Relaxed structures from a DFT study of CH3CH(CH3)NC(CH3)(O)NCH(CH3)CH3 adsorbed on Cu(111)

They can include metastable forms and reference structures, such as a clean host or a free molecule. Learned potentials proposed many of the starting structures, and made any amorphous part.

A slab (C8Cu100H17N2O), relaxed in rev-vdW-DF2 with the first 50 atoms held:
128
Lattice="12.7551 0 0 -6.3776 11.0463 0 0 0 25" pbc="T T F"
Cu 1.275 0.736 6
Cu 3.826 0.736 6
Cu 6.378 0.736 6
Cu 8.929 0.736 6
Cu 11.48 0.736 6
Cu 0 2.946 6
Cu 2.551 2.946 6
Cu 5.102 2.946 6
Cu 7.653 2.946 6
Cu 10.204 2.946 6
Cu -1.276 5.155 6
Cu 1.275 5.155 6
Cu 3.826 5.155 6
Cu 6.378 5.155 6
Cu 8.929 5.155 6
Cu -2.551 7.364 6
Cu 0 7.364 6
Cu 2.551 7.364 6
Cu 5.102 7.364 6
Cu 7.653 7.364 6
Cu -3.827 9.573 6
Cu -1.276 9.573 6
Cu 1.275 9.573 6
Cu 3.826 9.573 6
Cu 6.378 9.573 6
Cu 0 0 8.083
Cu 2.551 0 8.083
Cu 5.102 0 8.083
Cu 7.653 0 8.083
Cu 10.204 0 8.083
Cu -1.276 2.209 8.083
Cu 1.276 2.209 8.083
Cu 3.826 2.209 8.083
Cu 6.378 2.209 8.083
Cu 8.929 2.209 8.083
Cu -2.551 4.418 8.083
Cu 0 4.418 8.083
Cu 2.551 4.418 8.083
Cu 5.102 4.418 8.083
Cu 7.653 4.418 8.083
Cu -3.827 6.628 8.083
Cu -1.276 6.628 8.083
Cu 1.275 6.628 8.083
Cu 3.826 6.628 8.083
Cu 6.378 6.628 8.083
Cu -5.102 8.837 8.083
Cu -2.551 8.837 8.083
Cu 0 8.837 8.083
Cu 2.551 8.837 8.083
Cu 5.102 8.837 8.083
Cu -0.013 1.472 10.147
Cu 5.092 1.483 10.13
Cu -1.287 3.671 10.145
Cu 1.258 3.678 10.142
Cu 3.802 3.69 10.131
Cu 6.381 3.681 10.141
Cu 8.932 3.682 10.14
Cu -2.547 5.896 10.142
Cu -0.008 5.888 10.139
Cu 2.539 5.885 10.134
Cu 5.099 5.891 10.145
Cu 7.658 5.898 10.147
Cu -3.821 8.106 10.149
Cu 1.275 8.112 10.147
Cu 3.825 8.102 10.14
Cu 6.383 8.102 10.149
Cu -5.093 10.314 10.145
Cu 5.104 10.314 10.142
Cu 10.157 1.449 10.213
Cu 2.55 1.471 10.152
Cu 7.658 1.456 10.194
Cu -1.267 8.125 10.175
Cu -2.52 10.307 10.196
Cu 0.002 10.325 10.19
Cu 2.543 10.324 10.194
Cu 1.261 0.74 12.217
Cu 11.48 0.733 12.203
Cu 3.771 0.764 12.232
Cu 6.281 0.886 12.177
Cu -0.016 2.943 12.212
Cu 10.195 2.948 12.212
Cu 2.52 2.959 12.209
Cu 7.674 2.998 12.183
Cu 5.044 3.051 12.153
Cu -1.287 5.141 12.211
Cu 1.267 5.137 12.211
Cu 3.809 5.178 12.213
Cu 6.385 5.183 12.206
Cu 8.934 5.169 12.21
Cu 0.003 7.292 12.186
Cu 2.572 7.322 12.178
Cu -2.554 7.359 12.203
Cu 5.12 7.358 12.208
Cu 7.661 7.37 12.215
Cu 1.357 9.511 12.213
Cu 3.875 9.547 12.178
Cu -3.829 9.573 12.216
Cu 6.397 9.572 12.206
Cu -1.291 9.579 12.341
Cu 8.894 0.719 12.521
O 0.148 9.612 13.746
N 6.141 0.844 14.065
H 5.452 2.766 14.183
N 8.337 0.014 14.291
H 11.114 0.508 14.446
H 4.036 9.14 14.498
C 0.523 10.748 14.547
C 5.804 1.993 14.911
H 7.791 2.882 14.909
C 10.482 0.696 15.337
H 3.786 1.272 15.29
H 10.156 1.746 15.307
H 2.561 8.616 15.345
C 3.398 9.328 15.384
C 2.913 10.788 15.367
C 6.994 2.64 15.63
C 4.599 1.772 15.839
H -0.899 10.083 15.99
C 0.173 10.317 15.978
H 6.668 3.575 16.113
H 11.122 0.543 16.22
H 4.227 2.751 16.183
H 0.718 9.4 16.232
H 4.006 9.123 16.28
H 2.396 10.968 16.327
H 7.423 1.99 16.405
H 6.755 0.034 16.738
H 4.845 1.174 16.726

A slab (C8Cu100H17N2O), relaxed in rev-vdW-DF2 with the first 50 atoms held:
128
Lattice="12.7551 0 0 -6.3776 11.0463 0 0 0 25" pbc="T T F"
Cu 1.275 0.736 6
Cu 3.826 0.736 6
Cu 6.378 0.736 6
Cu 8.929 0.736 6
Cu 11.48 0.736 6
Cu 0 2.946 6
Cu 2.551 2.946 6
Cu 5.102 2.946 6
Cu 7.653 2.946 6
Cu 10.204 2.946 6
Cu -1.276 5.155 6
Cu 1.275 5.155 6
Cu 3.826 5.155 6
Cu 6.378 5.155 6
Cu 8.929 5.155 6
Cu -2.551 7.364 6
Cu 0 7.364 6
Cu 2.551 7.364 6
Cu 5.102 7.364 6
Cu 7.653 7.364 6
Cu -3.827 9.573 6
Cu -1.276 9.573 6
Cu 1.275 9.573 6
Cu 3.826 9.573 6
Cu 6.378 9.573 6
Cu 0 0 8.083
Cu 2.551 0 8.083
Cu 5.102 0 8.083
Cu 7.653 0 8.083
Cu 10.204 0 8.083
Cu -1.276 2.209 8.083
Cu 1.276 2.209 8.083
Cu 3.826 2.209 8.083
Cu 6.378 2.209 8.083
Cu 8.929 2.209 8.083
Cu -2.551 4.418 8.083
Cu 0 4.418 8.083
Cu 2.551 4.418 8.083
Cu 5.102 4.418 8.083
Cu 7.653 4.418 8.083
Cu -3.827 6.628 8.083
Cu -1.276 6.628 8.083
Cu 1.275 6.628 8.083
Cu 3.826 6.628 8.083
Cu 6.378 6.628 8.083
Cu -5.102 8.837 8.083
Cu -2.551 8.837 8.083
Cu 0 8.837 8.083
Cu 2.551 8.837 8.083
Cu 5.102 8.837 8.083
Cu 0.005 1.471 10.137
Cu 2.549 1.481 10.146
Cu 5.09 1.477 10.144
Cu 7.648 1.47 10.146
Cu 10.204 1.47 10.148
Cu -1.275 3.681 10.144
Cu 6.368 3.683 10.149
Cu 2.556 5.838 10.068
Cu -2.557 5.895 10.145
Cu 7.644 5.892 10.15
Cu 1.221 8.129 10.088
Cu 3.881 8.129 10.078
Cu -5.104 10.307 10.147
Cu 1.269 3.699 10.181
Cu 3.828 3.716 10.213
Cu 8.925 3.68 10.151
Cu 0.01 5.909 10.191
Cu 5.071 5.903 10.224
Cu -3.832 8.102 10.15
Cu -1.26 8.083 10.213
Cu 6.356 8.082 10.205
Cu -2.554 10.308 10.15
Cu 0.001 10.308 10.183
Cu 2.548 10.292 10.183
Cu 5.097 10.313 10.179
Cu 2.57 7.322 11.832
Cu 1.272 0.74 12.212
Cu 3.813 0.736 12.216
Cu 6.362 0.745 12.214
Cu 11.484 0.744 12.214
Cu 8.925 0.753 12.196
Cu -0.008 2.937 12.196
Cu 2.55 2.94 12.224
Cu 5.094 2.938 12.213
Cu 7.653 2.936 12.211
Cu 10.2 2.937 12.217
Cu -1.317 5.13 12.178
Cu 6.408 5.131 12.194
Cu 8.925 5.148 12.219
Cu -2.565 7.354 12.227
Cu 7.648 7.357 12.221
Cu -3.835 9.572 12.218
Cu -1.313 9.573 12.237
Cu 6.396 9.571 12.225
Cu 1.314 5.167 12.258
Cu 1.199 9.598 12.289
Cu 3.894 9.592 12.277
Cu 5.081 7.339 12.4
Cu -0.008 7.355 12.423
Cu 3.819 5.165 12.467
O 2.536 8.488 13.411
N 1.264 6.538 13.853
N 3.767 6.534 14.038
H -0.149 5.101 14.238
C 2.494 7.31 14.285
H 6.075 4.897 14.415
H 6.446 7.333 14.748
H 2.01 4.106 14.921
C 0.537 5.711 14.869
H 4.594 4.109 15.032
C 5.303 4.932 15.211
C 4.604 6.287 15.242
H -0.949 7.261 15.239
C 5.645 7.388 15.507
H 5.209 8.395 15.452
C 1.398 4.694 15.623
C 2.34 7.93 15.677
H 1.441 8.557 15.651
C -0.41 6.485 15.803
H 3.199 8.581 15.88
H 3.929 6.252 16.113
H 0.743 4 16.172
H 5.827 4.751 16.162
H -1.154 5.783 16.211
H 2.071 5.16 16.357
H 2.241 7.208 16.494
H 6.108 7.26 16.499
H 0.101 6.956 16.652

A slab (C8Cu100H17N2O), relaxed in rev-vdW-DF2 with the first 50 atoms held:
128
Lattice="12.7551 0 0 -6.3776 11.0463 0 0 0 25" pbc="T T F"
Cu 1.275 0.736 6
Cu 3.826 0.736 6
Cu 6.378 0.736 6
Cu 8.929 0.736 6
Cu 11.48 0.736 6
Cu 0 2.946 6
Cu 2.551 2.946 6
Cu 5.102 2.946 6
Cu 7.653 2.946 6
Cu 10.204 2.946 6
Cu -1.276 5.155 6
Cu 1.275 5.155 6
Cu 3.826 5.155 6
Cu 6.378 5.155 6
Cu 8.929 5.155 6
Cu -2.551 7.364 6
Cu 0 7.364 6
Cu 2.551 7.364 6
Cu 5.102 7.364 6
Cu 7.653 7.364 6
Cu -3.827 9.573 6
Cu -1.276 9.573 6
Cu 1.275 9.573 6
Cu 3.826 9.573 6
Cu 6.378 9.573 6
Cu 0 0 8.083
Cu 2.551 0 8.083
Cu 5.102 0 8.083
Cu 7.653 0 8.083
Cu 10.204 0 8.083
Cu -1.276 2.209 8.083
Cu 1.276 2.209 8.083
Cu 3.826 2.209 8.083
Cu 6.378 2.209 8.083
Cu 8.929 2.209 8.083
Cu -2.551 4.418 8.083
Cu 0 4.418 8.083
Cu 2.551 4.418 8.083
Cu 5.102 4.418 8.083
Cu 7.653 4.418 8.083
Cu -3.827 6.628 8.083
Cu -1.276 6.628 8.083
Cu 1.275 6.628 8.083
Cu 3.826 6.628 8.083
Cu 6.378 6.628 8.083
Cu -5.102 8.837 8.083
Cu -2.551 8.837 8.083
Cu 0 8.837 8.083
Cu 2.551 8.837 8.083
Cu 5.102 8.837 8.083
Cu -0.005 1.431 10.106
Cu 5.105 1.474 10.147
Cu 7.655 1.476 10.149
Cu -1.28 3.677 10.139
Cu 1.31 3.719 10.103
Cu 3.839 3.695 10.139
Cu 6.384 3.693 10.142
Cu 5.08 5.907 10.145
Cu 7.636 5.902 10.129
Cu -3.837 8.098 10.14
Cu -1.269 8.091 10.147
Cu 6.354 8.113 10.143
Cu -2.549 10.302 10.147
Cu 2.546 1.478 10.153
Cu 10.214 1.498 10.225
Cu 8.948 3.674 10.176
Cu -2.537 5.88 10.159
Cu 0.003 5.857 10.233
Cu 2.509 5.885 10.212
Cu 1.267 8.095 10.151
Cu 3.809 8.108 10.151
Cu -5.108 10.301 10.154
Cu -0.002 10.31 10.153
Cu 2.545 10.316 10.151
Cu 5.084 10.344 10.197
Cu 0.156 2.918 11.965
Cu 1.329 0.689 12.206
Cu 3.851 0.722 12.208
Cu 6.372 0.729 12.217
Cu 8.899 0.738 12.218
Cu 2.629 2.947 12.182
Cu 5.119 2.949 12.205
Cu 7.62 2.947 12.205
Cu 3.81 5.17 12.209
Cu 6.333 5.174 12.208
Cu 8.826 5.214 12.153
Cu -2.564 7.387 12.179
Cu -0.01 7.359 12.217
Cu 2.521 7.362 12.22
Cu 5.071 7.381 12.213
Cu 7.615 7.394 12.204
Cu -3.825 9.563 12.218
Cu -1.274 9.567 12.216
Cu 1.267 9.567 12.217
Cu 3.809 9.589 12.223
Cu 6.362 9.579 12.218
Cu -1.309 5.135 12.257
Cu 11.463 0.757 12.377
Cu 10.127 2.971 12.382
Cu 1.209 5.085 12.623
O -0.313 2.091 13.636
N -1.742 3.974 13.879
H 9.504 5.357 14.084
N 0.621 4.189 14.32
C -0.544 3.287 14.444
H 3.231 3.091 14.528
H 3.023 5.601 14.589
C -2.59 4.794 14.793
H -1.237 6.498 14.877
H 8.733 3.184 15.111
H 2.023 2.033 15.298
C 2.552 2.991 15.398
C 1.585 4.187 15.423
C 2.367 5.498 15.475
H 1.69 6.365 15.496
C -1.838 5.883 15.564
C 9.174 4.02 15.676
H 11.083 2.053 15.774
C -0.791 2.702 15.842
H 8.359 4.7 15.968
H 0.061 2.076 16.131
H -2.564 6.535 16.073
H 3.176 2.963 16.306
H -1.161 5.474 16.327
H 1.015 4.128 16.37
H 3.014 5.526 16.365
H -0.959 3.456 16.619
H 9.623 3.626 16.596

A slab (C8Cu100H17N2O), relaxed in rev-vdW-DF2 with the first 50 atoms held:
128
Lattice="12.7551 0 0 -6.3776 11.0463 0 0 0 25" pbc="T T F"
Cu 1.275 0.736 6
Cu 3.826 0.736 6
Cu 6.378 0.736 6
Cu 8.929 0.736 6
Cu 11.48 0.736 6
Cu 0 2.946 6
Cu 2.551 2.946 6
Cu 5.102 2.946 6
Cu 7.653 2.946 6
Cu 10.204 2.946 6
Cu -1.276 5.155 6
Cu 1.275 5.155 6
Cu 3.826 5.155 6
Cu 6.378 5.155 6
Cu 8.929 5.155 6
Cu -2.551 7.364 6
Cu 0 7.364 6
Cu 2.551 7.364 6
Cu 5.102 7.364 6
Cu 7.653 7.364 6
Cu -3.827 9.573 6
Cu -1.276 9.573 6
Cu 1.275 9.573 6
Cu 3.826 9.573 6
Cu 6.378 9.573 6
Cu 0 0 8.083
Cu 2.551 0 8.083
Cu 5.102 0 8.083
Cu 7.653 0 8.083
Cu 10.204 0 8.083
Cu -1.276 2.209 8.083
Cu 1.276 2.209 8.083
Cu 3.826 2.209 8.083
Cu 6.378 2.209 8.083
Cu 8.929 2.209 8.083
Cu -2.551 4.418 8.083
Cu 0 4.418 8.083
Cu 2.551 4.418 8.083
Cu 5.102 4.418 8.083
Cu 7.653 4.418 8.083
Cu -3.827 6.628 8.083
Cu -1.276 6.628 8.083
Cu 1.275 6.628 8.083
Cu 3.826 6.628 8.083
Cu 6.378 6.628 8.083
Cu -5.102 8.837 8.083
Cu -2.551 8.837 8.083
Cu 0 8.837 8.083
Cu 2.551 8.837 8.083
Cu 5.102 8.837 8.083
Cu -0.004 1.47 10.147
Cu 2.553 1.472 10.144
Cu 10.194 1.475 10.145
Cu 6.372 3.62 10.074
Cu -1.285 3.686 10.146
Cu 1.276 3.685 10.142
Cu -0.007 5.893 10.147
Cu 5.045 5.922 10.078
Cu 7.706 5.917 10.085
Cu -1.282 8.097 10.148
Cu 1.269 8.098 10.149
Cu -5.102 10.305 10.144
Cu -2.547 10.31 10.138
Cu -0.005 10.32 10.147
Cu 2.538 10.312 10.142
Cu 5.096 10.306 10.144
Cu 5.092 1.502 10.207
Cu 7.653 1.498 10.195
Cu 3.853 3.695 10.218
Cu 8.901 3.703 10.215
Cu -2.579 5.871 10.218
Cu 2.567 5.872 10.206
Cu -3.832 8.101 10.181
Cu 3.824 8.102 10.177
Cu 6.377 8.082 10.18
Cu 6.365 5.102 11.823
Cu 1.264 0.723 12.205
Cu 3.817 0.722 12.201
Cu 6.366 0.736 12.224
Cu 8.916 0.729 12.205
Cu 11.477 0.723 12.207
Cu -0.006 2.938 12.203
Cu 2.507 2.921 12.177
Cu 10.227 2.917 12.18
Cu 1.261 5.147 12.215
Cu -1.279 5.153 12.219
Cu -2.534 7.357 12.237
Cu -0.008 7.364 12.218
Cu 2.514 7.364 12.229
Cu -3.824 9.579 12.211
Cu -1.281 9.574 12.212
Cu 1.259 9.575 12.214
Cu 3.808 9.581 12.213
Cu 6.371 9.585 12.193
Cu 7.619 2.965 12.35
Cu 5.022 7.386 12.27
Cu 7.72 7.383 12.28
Cu 5.097 2.957 12.43
Cu 3.835 5.132 12.4
Cu 8.913 5.139 12.48
O 6.371 6.257 13.39
N 5.087 4.34 14.009
N 7.63 4.324 13.972
H 9.91 2.588 14.268
H 2.779 2.664 14.344
C 6.362 5.116 14.294
H 2.388 5.071 14.738
H 7.603 1.6 14.798
H 10.273 4.281 14.764
H 4.274 1.867 14.919
C 9.709 3.374 15.029
C 3.562 2.679 15.132
C 8.219 3.656 15.166
C 4.246 4.04 15.203
C 3.186 5.115 15.5
H 3.603 6.131 15.479
C 7.481 2.374 15.577
H 6.405 2.542 15.708
C 6.425 5.788 15.674
H 7.365 6.355 15.717
H 5.599 6.504 15.746
H 10.107 2.98 15.978
H 8.15 4.364 16.006
H 3.047 2.461 16.081
H 4.917 3.987 16.076
H 7.89 1.979 16.52
H 2.724 4.945 16.486
H 6.379 5.112 16.536
